Relaxed structures from a DFT study of interstitial O near the interface of amorphous Al2O3 on amorphous InGa3Zn2O8

They can include metastable forms and reference structures, such as a clean host or a free molecule. Learned potentials proposed many of the starting structures, and made any amorphous part.

A periodic cell (Al52Ga30In10O159Zn20), relaxed in r2SCAN:
271
Lattice="11 0 0 0 11 0 0 0 25.3497" pbc="T T T"
Ga 8.381 3.922 0.231
O 7.871 9.38 0.233
O 0.293 9.915 0.281
In 2.517 3.9 0.431
Zn 7.593 0.339 0.732
Zn 3.608 0.677 0.69
O 5.61 7.211 0.718
Ga 9.596 9.091 0.925
Ga 5.549 5.239 0.954
Ga 3.45 7.344 1.016
O 3.693 5.469 1.148
O 5.801 3.185 1.204
O 8.965 5.47 1.166
O 1.53 7.736 1.2
In 10.998 6.197 1.254
O 8.971 2.822 1.608
O 3 2.29 1.676
Zn 10.918 2.877 1.705
O 3.301 10.094 1.724
O 0.362 0.996 1.771
Zn 1.445 9.713 1.907
O 8.991 10.556 2.138
O 6.281 0.349 2.183
O 0.795 4.465 2.323
O 9.872 7.801 2.328
Ga 6.04 2.093 2.622
O 6.006 5.512 2.793
Zn 8.313 6.404 2.779
O 3.934 7.814 2.791
O 7.263 7.994 3.113
Ga 10.291 0.38 3.17
Zn 8.689 3.669 3.284
Ga 5.626 7.287 3.346
Ga 2.825 2.011 3.458
Ga 3.851 9.854 3.452
In 7.291 10.011 3.477
O 0.382 9.834 3.603
O 7.278 2.448 3.947
O 4.649 2.539 3.865
Zn 4.776 4.575 3.903
O 0.951 6.719 3.866
Ga 10.711 8.074 3.965
O 2.861 0.339 4.121
Ga 1.268 4.811 4.078
O 10.006 1.869 4.278
O 8.716 5.234 4.314
Zn 2.793 7.136 4.339
O 5.42 9.76 4.396
O 1.755 2.946 4.578
O 3.108 5.21 4.674
O 8.671 10.682 4.927
O 2.952 8.916 5.043
Zn 1.604 10.352 5.138
Ga 8.31 1.521 5.218
O 5.155 7.22 5.17
Ga 5.491 2.449 5.566
O 5.902 4.261 5.62
O 10.024 7.992 5.635
O 0.521 4.698 5.822
Zn 10.701 2.909 5.869
Ga 4.621 8.854 5.984
O 6.651 1.138 6.113
In 7.808 4.987 6.228
Zn 4.795 5.853 6.412
O 8.758 2.858 6.508
In 2.439 3.857 6.532
Zn 10.745 6.325 6.599
O 4.047 2.436 6.733
In 9.125 9.571 6.701
O 0.532 10.291 6.682
O 4.536 10.451 6.994
O 7.085 9.164 7.201
O 0.956 2.453 7.441
O 1.356 7.05 7.439
Ga 6.312 10.813 7.402
O 9.198 5.72 7.502
O 6.308 6.016 7.648
O 3.633 5.09 7.746
Zn 1.488 0.57 7.776
O 4.211 8.051 7.796
Ga 0.853 8.732 7.757
O 8.848 0.246 8.095
Ga 4.439 1.924 8.449
In 8.043 2.222 8.496
O 10.117 8.814 8.462
O 6.126 1.18 8.702
Zn 2.877 6.7 8.713
Ga 3.855 9.793 8.676
In 6.18 7.828 8.778
O 3.147 0.743 8.894
Ga 5.444 4.834 8.941
O 2.014 9.557 8.87
O 7.124 4.004 9.072
Ga 0.371 2.748 9.21
Zn 8.765 5.141 9.277
O 9.655 3.231 9.544
O 5.497 9.722 9.616
O 0.25 0.882 9.706
O 4.498 3.301 9.659
O 1.607 3.968 9.827
Ga 9.587 10.949 9.804
Ga 9.507 7.909 9.932
O 4.845 6.304 9.956
O 7.782 7.319 9.977
Zn 1.908 0.051 10.365
O 10.049 6.232 10.408
Zn 6.3 0.256 10.568
O 8.208 1.021 10.57
O 2.062 6.937 10.603
Ga 3.078 3.355 10.818
O 9.817 9.485 10.984
In 0.734 5.397 11.219
O 2.996 9.795 11.291
O 2.454 1.751 11.498
In 9.168 2.605 11.685
Zn 7.869 6.322 11.76
Ga 4.458 6.366 11.763
Ga 2.176 8.293 11.88
O 3.543 4.677 12.036
O 5.322 1.026 12.063
O 0.005 3.544 12.082
O 8.195 4.454 12.13
O 6.093 6.915 12.408
Zn 3.681 0.159 12.5
O 10.297 1.044 12.798
Ga 1.068 1.544 12.765
Ga 9.863 9.137 12.849
O 3.495 7.483 12.939
O 8.503 7.879 12.949
O 0.632 8.346 13.014
O 0.658 5.666 13.324
Ga 6.202 1.828 13.431
O 1.978 0.046 13.47
O 8.045 2.094 13.617
Ga 6.749 8.259 13.553
O 6.002 3.65 13.693
Zn 4.12 4.101 13.75
Al 7.841 4.096 13.827
O 6.578 10.056 13.807
Al 0.165 4.072 13.872
O 1.373 2.773 14.036
Al 0.696 7.085 14.316
O 9.707 10.047 14.442
Ga 9.452 0.96 14.58
O 9.536 3.994 14.597
O 7.53 5.634 14.74
Al 3.775 7.51 14.753
O 4.212 5.707 14.97
O 5.543 1.348 15.147
O 5.745 7.632 15.068
O 3.404 9.3 15.091
Al 2.037 10.475 15.109
O 2.125 6.845 15.282
O 10.314 7.306 15.362
Al 6.511 10.828 15.364
O 3.333 3.425 15.494
Al 5.902 5.795 15.569
Al 1.514 2.514 15.806
O 0.869 4.312 15.834
Al 2.57 5.137 15.82
Al 8.717 6.543 15.806
O 8.095 0.408 15.938
O 10.563 1.92 15.902
O 2.328 0.946 16.032
Al 9.956 9.028 15.951
O 0.708 9.673 16.012
O 8.264 8.29 16.115
Al 4.849 2.72 16.161
Al 9.826 3.586 16.389
O 5.857 4.153 16.485
O 5.791 9.789 16.578
Al 4.114 9.351 16.728
Al 6.613 8.168 16.83
O 8.137 2.949 17.006
O 9.076 5.213 16.955
O 6.796 6.368 17.066
O 4.164 7.657 17.092
Al 7.352 4.552 17.416
Al 8.051 1.279 17.482
O 2.672 5.286 17.574
O 4.385 1.974 17.655
Al 1.209 9.656 17.737
O 2.979 10.207 17.654
O 1.644 2.578 17.75
Al 2.776 1.039 17.89
Al 2.909 6.962 18.093
O 10.287 9.171 18.109
O 10.441 3.504 18.19
O 1.486 7.987 18.181
O 6.615 0.674 18.323
Al 1.297 4.337 18.334
O 9.456 0.872 18.486
Al 0.027 1.831 18.515
O 6.956 8.561 18.547
O 0.996 0.231 18.572
O 0.271 5.752 18.613
Al 9.582 5.095 18.932
Al 10.894 7.468 18.947
O 9.174 6.905 19.051
Al 5.209 1.607 19.2
O 7.628 4.848 19.156
Al 9.567 10.308 19.34
Al 7.486 7.069 19.41
Al 6.473 10.143 19.351
O 3.476 0.971 19.663
O 4.85 9.372 19.719
O 3.414 6.809 19.766
O 5.911 6.423 20.02
O 6.053 2.931 20.124
O 1.981 4.221 20.066
O 0.566 1.905 20.238
O 8.047 10.208 20.221
Al 1.098 0.162 20.463
Al 6.234 4.715 20.502
Al 4.822 7.761 20.5
O 5.777 0.489 20.615
O 2.229 9.755 20.602
O 9.888 4.737 20.673
O 0.309 7.531 20.679
Al 3.89 10.534 20.682
Al 3 5.469 20.829
O 10.543 10.34 20.788
O 7.748 7.745 21.166
Al 1.398 3.019 21.255
O 4.448 4.609 21.39
Al 6.668 1.832 21.468
Al 0.136 5.852 21.532
Al 1.837 8.161 21.54
O 6.452 8.423 21.575
O 1.891 6.248 21.949
O 3.729 8.169 21.885
Al 7.878 9.542 21.852
O 8.347 2.344 21.967
O 7.274 4.877 22.02
Al 8.969 4.211 22.131
O 1.138 0.433 22.261
O 2.793 2.458 22.26
O 0.498 3.966 22.399
O 4.029 10.934 22.495
Al 10.783 10.221 22.623
Al 4.232 3.406 22.673
O 7.222 0.053 22.818
O 5.718 2.447 22.844
O 9.902 6.051 22.786
O 9.288 9.137 22.834
O 0.971 8.859 23.049
Al 2.6 0.84 23.059
Al 6.69 5.766 23.447
O 5.105 6.36 23.448
Al 8.544 1.351 23.455
Al 4.3 7.867 23.5
Al 5.498 10.818 23.532
Al 9.351 7.491 23.554
O 10.076 0.534 23.884
O 9.325 3.786 23.941
O 7.678 7.126 24.047
Al 0.093 3.995 24.076
O 5.509 9.12 24.053
O 4.122 3.486 24.435
O 2.984 8.02 24.649
O 2.166 0.576 24.708
Al 5.774 2.591 24.777
O 6.717 4.588 24.837
Al 1.152 8.4 24.794
O 5.185 0.857 24.911
O 7.591 1.899 24.854
O 0.986 5.191 24.999
O 10.368 7.709 25.001
O 0.575 2.63 25.106
Al 6.67 8.204 25.066
Al 0.459 0.782 25.249

A periodic cell (Al52Ga30In10O159Zn20, charge +1, net moment 1 μB), relaxed in r2SCAN:
271
Lattice="11 0 0 0 11 0 0 0 25.3497" pbc="T T T"
O 7.861 9.328 0.224
In 2.516 3.915 0.297
O 0.318 9.993 0.267
Zn 7.342 0.201 0.651
Zn 3.607 0.776 0.674
O 9.109 5.499 0.715
O 5.658 7.152 0.746
Ga 5.6 5.21 1.01
Ga 3.515 7.346 0.977
Ga 9.596 9.151 0.956
O 3.703 5.46 1.099
O 5.778 3.179 1.167
O 1.609 7.874 1.228
In 0.197 6.347 1.433
O 8.067 5.819 1.474
Zn 10.935 2.993 1.579
O 8.972 3.095 1.569
O 0.284 1.102 1.681
O 2.942 2.384 1.667
O 3.329 10.213 1.726
Zn 1.473 9.877 1.873
O 8.946 10.578 2.143
O 6.216 0.383 2.212
O 9.882 7.825 2.405
O 0.523 4.553 2.491
Ga 6.01 2.14 2.63
O 3.953 7.886 2.746
O 5.903 5.502 2.876
Ga 10.252 0.481 3.099
O 7.209 8.095 3.227
Zn 8.66 3.756 3.311
Ga 5.603 7.29 3.328
Zn 8.451 6.692 3.35
Ga 2.781 2.089 3.45
Ga 3.843 9.935 3.453
In 7.243 10.109 3.544
O 0.385 9.965 3.572
O 0.979 6.799 3.83
O 7.284 2.491 3.904
O 4.619 2.571 3.874
Zn 4.689 4.593 3.969
Ga 10.815 8.219 3.998
O 2.833 0.419 4.111
O 9.968 1.94 4.236
Ga 1.216 4.863 4.162
Zn 2.838 7.185 4.308
O 8.721 5.226 4.48
O 5.372 9.865 4.46
O 1.72 2.995 4.608
O 3.048 5.255 4.734
O 2.897 8.986 5.008
O 8.65 10.744 4.961
O 5.045 7.273 5.147
Zn 1.591 10.466 5.15
Ga 8.288 1.58 5.207
Ga 5.411 2.47 5.6
O 9.987 8.028 5.595
O 5.857 4.267 5.673
Zn 10.695 2.92 5.864
O 0.488 4.736 5.893
Ga 4.542 8.907 5.991
O 6.615 1.185 6.093
In 7.745 4.942 6.397
Zn 4.755 5.908 6.408
O 8.757 2.867 6.519
In 2.396 3.883 6.601
Zn 10.699 6.374 6.629
In 9.114 9.611 6.71
O 0.522 10.319 6.685
O 3.988 2.442 6.777
O 4.481 10.492 7.026
O 7.072 9.21 7.216
O 1.339 7.085 7.436
Ga 6.268 10.842 7.354
O 0.922 2.455 7.462
O 9.169 5.801 7.556
O 6.26 6.093 7.637
Zn 1.483 0.582 7.82
O 3.631 5.117 7.772
O 4.173 8.093 7.804
Ga 0.849 8.768 7.764
O 8.889 0.268 8.105
Ga 4.438 1.938 8.486
In 8.034 2.196 8.492
O 10.107 8.83 8.459
O 6.118 1.168 8.701
Zn 2.872 6.745 8.708
Ga 3.833 9.823 8.722
In 6.166 7.866 8.796
O 7.111 4.03 8.871
Ga 5.406 4.868 8.913
O 1.983 9.613 8.886
O 3.139 0.778 8.958
Ga 0.349 2.755 9.239
Zn 8.787 5.125 9.304
O 9.618 3.233 9.542
O 4.525 3.322 9.688
O 5.462 9.711 9.663
O 0.24 0.903 9.757
O 1.626 3.967 9.802
Ga 9.593 10.938 9.815
Ga 9.499 7.907 9.917
O 4.858 6.324 9.97
O 7.773 7.331 9.988
Zn 1.899 0.09 10.421
O 10.053 6.24 10.42
Zn 6.292 0.231 10.578
O 8.194 0.999 10.576
O 2.089 6.973 10.591
Ga 3.086 3.36 10.83
O 9.812 9.474 10.99
In 0.776 5.426 11.163
O 3 9.817 11.308
O 2.458 1.783 11.559
In 9.14 2.569 11.68
Zn 7.876 6.312 11.746
Ga 4.465 6.368 11.775
Ga 2.211 8.304 11.897
O 10.993 3.531 11.97
O 3.517 4.697 12.043
O 5.313 1.028 12.055
O 8.206 4.444 12.13
O 6.106 6.884 12.423
Zn 3.688 0.155 12.542
O 10.301 1.082 12.837
Ga 1.083 1.56 12.828
Ga 9.872 9.1 12.846
O 3.509 7.475 12.969
O 8.525 7.83 12.969
O 0.652 8.332 12.998
O 0.642 5.642 13.279
Ga 6.183 1.861 13.403
O 1.97 0.059 13.502
Ga 6.763 8.232 13.541
O 8.03 2.11 13.624
O 5.985 3.673 13.658
Al 0.068 4.054 13.688
Zn 4.107 4.133 13.762
Al 7.824 4.081 13.826
O 6.583 10.029 13.764
O 1.295 2.857 14.081
Al 0.726 7.055 14.271
O 9.733 10.017 14.433
Ga 9.456 0.934 14.595
O 9.558 4.025 14.589
O 7.515 5.591 14.789
Al 3.767 7.494 14.818
O 4.23 5.697 15.01
O 5.528 1.35 15.109
O 5.798 7.605 15.088
O 3.395 9.3 15.073
Al 2.022 10.461 15.14
O 2.115 6.785 15.262
O 10.361 7.269 15.325
Al 6.498 10.836 15.302
O 3.313 3.422 15.499
Al 5.899 5.776 15.624
Al 8.803 6.476 15.722
O 8.091 0.355 15.909
O 10.566 1.895 15.898
Al 1.474 2.502 15.85
Al 2.577 5.122 15.876
Al 9.98 8.981 15.935
O 2.314 0.945 16.033
O 0.705 9.637 16.045
O 0.875 4.273 16.133
O 8.302 8.202 16.078
Al 4.819 2.688 16.156
Al 9.887 3.57 16.397
O 5.863 4.109 16.479
O 5.778 9.801 16.509
Al 6.629 8.206 16.723
Al 4.109 9.364 16.714
O 8.171 2.855 16.933
O 9.057 5.176 16.93
O 4.115 7.65 16.986
O 6.751 6.358 17.177
Al 7.396 4.4 17.352
Al 8.06 1.199 17.472
O 4.379 1.916 17.64
O 2.717 5.311 17.614
O 2.948 10.178 17.636
O 1.623 2.515 17.806
Al 1.196 9.599 17.781
Al 2.751 1.002 17.91
Al 2.967 6.982 18.14
O 10.277 9.09 18.13
O 10.377 3.449 18.245
Al 1.271 4.337 18.227
O 6.63 0.601 18.329
O 1.49 7.936 18.252
O 6.958 8.534 18.445
O 9.446 0.799 18.5
O 0.976 0.186 18.602
Al 0.011 1.793 18.566
O 0.21 5.712 18.627
Al 7.353 6.836 18.914
Al 9.564 5.035 18.998
Al 10.847 7.416 18.989
O 7.62 4.721 19.084
O 9.086 6.839 19.123
Al 5.203 1.514 19.175
Al 6.482 10.044 19.366
Al 9.55 10.228 19.355
O 4.838 9.32 19.643
O 3.488 0.893 19.657
O 3.59 6.803 19.757
O 1.996 4.233 20.002
O 6.025 2.871 20.095
O 6.068 6.411 20.056
O 8.053 10.039 20.242
O 0.55 1.879 20.286
Al 1.085 0.128 20.485
Al 6.224 4.671 20.461
O 5.783 0.41 20.611
Al 5.014 7.797 20.619
O 2.199 9.711 20.59
O 0.272 7.464 20.72
Al 3.881 10.427 20.674
O 9.851 4.71 20.774
Al 3.051 5.471 20.75
O 10.534 10.303 20.787
Al 1.445 3.038 21.198
O 4.481 4.588 21.344
Al 6.599 1.766 21.422
Al 1.847 8.125 21.539
Al 0.216 5.791 21.586
O 6.366 8.484 21.629
O 8.302 2.177 21.879
O 1.981 6.26 21.894
O 3.719 8.209 21.876
Al 7.727 9.464 21.891
Al 8.845 3.933 22.001
O 7.27 4.793 21.975
O 2.825 2.395 22.158
O 1.124 0.354 22.286
O 0.682 4.043 22.384
O 4.016 10.897 22.502
Al 4.229 3.362 22.589
Al 10.745 10.135 22.59
O 9.227 8.986 22.733
O 5.716 2.412 22.815
O 7.195 10.979 22.875
Al 2.591 0.827 23.021
O 10.26 6.028 23.069
O 0.935 8.807 23.061
Al 8.502 1.198 23.392
Al 6.7 5.712 23.397
O 5.138 6.362 23.445
Al 4.32 7.868 23.463
Al 5.466 10.734 23.531
Al 9.445 7.447 23.631
O 9.309 3.723 23.749
O 10.039 0.453 23.833
Al 0.023 4.302 23.974
O 7.741 7.026 24.03
O 5.487 9.085 24.159
O 4.09 3.437 24.352
O 2.998 8.002 24.626
O 2.169 0.711 24.695
Al 5.723 2.598 24.719
O 6.695 4.478 24.741
O 7.617 1.854 24.816
Al 1.18 8.454 24.812
O 5.242 0.827 24.918
O 0.488 2.766 24.994
Al 6.694 8.114 25.039
O 0.982 5.274 25.124
O 10.371 7.782 25.115
Al 0.43 0.875 25.16
Ga 8.3 3.617 25.319

A periodic cell (Al52Ga30In10O159Zn20, charge +2, net moment 2 μB), relaxed in r2SCAN:
271
Lattice="11 0 0 0 11 0 0 0 25.3497" pbc="T T T"
O 7.851 9.29 0.251
O 0.346 10.026 0.293
In 2.404 3.87 0.357
Zn 7.195 0.1 0.591
Zn 3.578 0.742 0.67
O 9.044 5.835 0.655
O 5.721 7.106 0.826
Ga 5.499 5.126 0.907
Ga 3.504 7.35 0.969
Ga 9.611 9.145 0.995
O 5.755 3.089 1.121
O 3.663 5.447 1.1
O 1.647 7.913 1.244
O 8.187 6.327 1.371
In 0.315 6.365 1.544
O 8.869 3.59 1.595
O 0.168 1.167 1.678
O 2.952 2.339 1.678
Zn 10.734 3.032 1.698
O 3.372 10.17 1.717
Zn 1.51 9.887 1.87
O 6.178 0.305 2.209
O 8.963 10.54 2.183
O 9.986 7.837 2.407
O 0.7 4.508 2.458
Ga 5.979 2.061 2.606
O 4.041 7.831 2.714
O 6.052 5.329 2.774
Ga 10.273 0.436 3.142
Zn 7.972 4.245 3.197
Ga 5.725 7.189 3.159
O 7.309 8.053 3.261
Ga 3.908 9.906 3.44
Ga 2.8 2.061 3.461
In 7.278 10.092 3.544
O 0.477 9.983 3.589
O 7.336 2.492 3.764
O 1.055 6.771 3.822
O 4.638 2.548 3.86
Zn 4.752 4.573 3.954
Ga 10.951 8.235 3.956
O 2.908 0.391 4.112
Ga 1.288 4.811 4.174
O 10.064 1.864 4.286
Zn 2.946 7.135 4.273
Zn 8.535 7.094 4.29
O 5.423 9.835 4.463
O 1.771 2.956 4.646
O 8.56 5.285 4.643
O 3.11 5.215 4.709
O 5.13 7.198 5.044
O 2.953 8.939 4.965
O 8.666 10.751 4.962
Ga 8.33 1.635 5.109
Zn 1.689 10.457 5.183
O 9.888 7.993 5.449
Ga 5.385 2.439 5.602
O 5.867 4.22 5.654
Zn 10.722 2.878 5.86
O 0.52 4.702 5.887
Ga 4.603 8.836 5.945
O 6.638 1.179 5.993
Zn 4.779 5.889 6.366
O 8.776 2.826 6.518
In 2.413 3.831 6.636
In 7.725 4.841 6.561
Zn 10.755 6.283 6.739
In 9.183 9.657 6.713
O 0.542 10.243 6.657
O 3.994 2.397 6.794
O 4.499 10.453 6.97
O 7.124 9.217 7.183
Ga 6.28 10.835 7.242
O 1.408 7.049 7.38
O 0.933 2.417 7.484
O 9.197 5.794 7.613
O 6.254 6.094 7.631
O 3.666 5.091 7.75
O 4.21 8.065 7.753
Ga 0.901 8.714 7.771
Zn 1.456 0.535 7.854
O 9 0.244 8.15
O 10.139 8.687 8.367
Ga 4.48 1.909 8.5
In 8.073 2.142 8.484
O 6.159 1.121 8.64
Zn 2.932 6.719 8.711
Ga 3.865 9.814 8.672
O 7.129 4.005 8.753
In 6.195 7.867 8.781
Ga 5.405 4.857 8.895
O 2.013 9.608 8.863
O 3.18 0.745 8.952
Ga 0.372 2.744 9.266
Zn 8.834 5.093 9.361
O 9.629 3.207 9.548
O 4.564 3.303 9.691
O 5.462 9.68 9.654
O 0.285 0.895 9.788
O 1.654 3.965 9.792
Ga 9.516 7.879 9.88
Ga 9.622 10.966 9.889
O 4.851 6.311 9.954
O 7.789 7.31 9.973
Zn 1.965 0.1 10.439
O 10.076 6.236 10.452
Zn 6.291 0.199 10.562
O 8.189 1.001 10.584
O 2.098 6.98 10.567
Ga 3.114 3.354 10.828
O 9.841 9.447 10.956
In 0.813 5.424 11.174
O 3.024 9.804 11.318
O 2.475 1.788 11.561
In 9.142 2.575 11.694
Zn 7.88 6.327 11.75
Ga 4.466 6.371 11.768
Ga 2.214 8.3 11.892
O 5.317 1.016 12.035
O -0.001 3.537 11.963
O 3.515 4.701 12.033
O 8.19 4.446 12.107
O 6.103 6.899 12.404
Zn 3.711 0.126 12.571
O 10.303 1.078 12.817
Ga 1.09 1.557 12.821
Ga 9.878 9.088 12.828
O 3.5 7.463 12.967
O 8.514 7.843 12.956
O 0.652 8.325 12.988
O 0.663 5.637 13.283
Ga 6.177 1.862 13.386
O 1.972 0.056 13.495
Ga 6.751 8.242 13.534
O 8.025 2.112 13.616
O 5.977 3.675 13.636
Al 0.07 4.055 13.688
Zn 4.098 4.137 13.76
Al 7.812 4.089 13.812
O 6.561 10.037 13.756
O 1.288 2.85 14.076
Al 0.725 7.054 14.27
O 9.723 10.02 14.408
Ga 9.448 0.935 14.585
O 9.548 4.033 14.572
O 7.503 5.598 14.776
Al 3.757 7.495 14.817
O 4.219 5.699 15.008
O 5.517 1.357 15.094
O 5.786 7.61 15.079
O 3.381 9.303 15.067
Al 2.006 10.463 15.137
O 2.107 6.792 15.271
O 10.346 7.273 15.306
Al 6.485 10.843 15.295
O 3.3 3.425 15.495
Al 5.889 5.78 15.618
Al 8.791 6.48 15.713
Al 1.462 2.504 15.846
O 8.082 0.353 15.902
O 10.552 1.898 15.887
Al 2.564 5.123 15.875
Al 9.964 8.985 15.909
O 2.299 0.946 16.031
O 0.684 9.643 16.042
O 0.857 4.276 16.12
O 8.29 8.208 16.07
Al 4.808 2.691 16.15
Al 9.877 3.576 16.387
O 5.854 4.112 16.469
O 5.764 9.81 16.504
Al 6.614 8.214 16.712
Al 4.094 9.37 16.708
O 8.162 2.858 16.925
O 9.045 5.181 16.922
O 4.107 7.656 16.983
O 6.74 6.364 17.17
Al 7.385 4.401 17.344
Al 8.052 1.203 17.464
O 4.366 1.921 17.635
O 2.7 5.31 17.615
O 2.934 10.18 17.637
O 1.608 2.521 17.803
Al 1.177 9.601 17.781
Al 2.736 1.006 17.904
Al 2.953 6.985 18.13
O 10.269 9.094 18.146
O 10.363 3.455 18.243
Al 1.255 4.34 18.232
O 6.619 0.616 18.331
O 1.476 7.939 18.25
O 6.94 8.544 18.436
O 9.43 0.802 18.502
O 0.966 0.194 18.602
Al 10.996 1.799 18.566
O 0.196 5.715 18.638
Al 7.34 6.845 18.901
Al 9.548 5.039 18.998
Al 10.833 7.423 18.989
O 7.601 4.724 19.08
O 9.07 6.842 19.123
Al 5.187 1.529 19.174
Al 6.471 10.06 19.348
Al 9.534 10.231 19.358
O 3.475 0.903 19.656
O 3.581 6.807 19.749
O 4.836 9.335 19.657
O 1.973 4.239 20.014
O 5.993 2.894 20.105
O 6.064 6.429 20.059
O 8.031 10.025 20.242
O 0.532 1.889 20.287
Al 1.072 0.138 20.479
Al 6.21 4.689 20.454
O 5.774 0.433 20.623
Al 4.996 7.804 20.613
O 2.186 9.715 20.594
Al 3.033 5.481 20.745
O 0.253 7.473 20.724
Al 3.859 10.442 20.665
O 9.827 4.715 20.783
O 10.517 10.32 20.79
Al 1.413 3.049 21.214
Al 6.562 1.801 21.43
O 4.467 4.624 21.371
Al 1.828 8.128 21.538
Al 0.199 5.797 21.581
O 6.328 8.476 21.678
O 8.269 2.179 21.921
O 1.961 6.259 21.894
O 3.703 8.184 21.878
Al 7.71 9.444 21.884
Al 8.828 3.936 22.012
O 7.247 4.79 21.978
O 2.808 2.417 22.165
O 1.115 0.369 22.282
O 0.638 4.039 22.412
O 3.987 10.891 22.503
Al 4.191 3.403 22.616
Al 10.744 10.152 22.588
O 9.221 9.007 22.723
O 5.677 2.429 22.84
O 7.174 10.939 22.896
Al 2.573 0.849 23.021
O 10.268 6.055 23.079
O 0.929 8.823 23.063
Al 8.476 1.14 23.389
Al 6.701 5.726 23.386
O 5.133 6.351 23.545
Al 4.302 7.849 23.46
Al 5.442 10.67 23.498
Al 9.459 7.483 23.621
O 10.034 0.46 23.841
O 9.255 3.81 23.784
Al 10.983 4.368 23.998
O 7.746 7.041 23.998
O 5.459 9.052 24.197
O 4.038 3.433 24.391
O 2.984 7.989 24.622
O 2.141 0.786 24.699
Al 5.63 2.522 24.711
O 7.612 1.803 24.831
O 6.681 4.528 24.775
Al 1.169 8.472 24.814
O 5.233 0.753 24.907
Al 6.689 8.082 25.041
O 0.413 2.828 25.055
O 10.38 7.827 25.108
Al 0.395 0.923 25.186
O 0.948 5.332 25.159
Ga 8.208 3.533 25.282
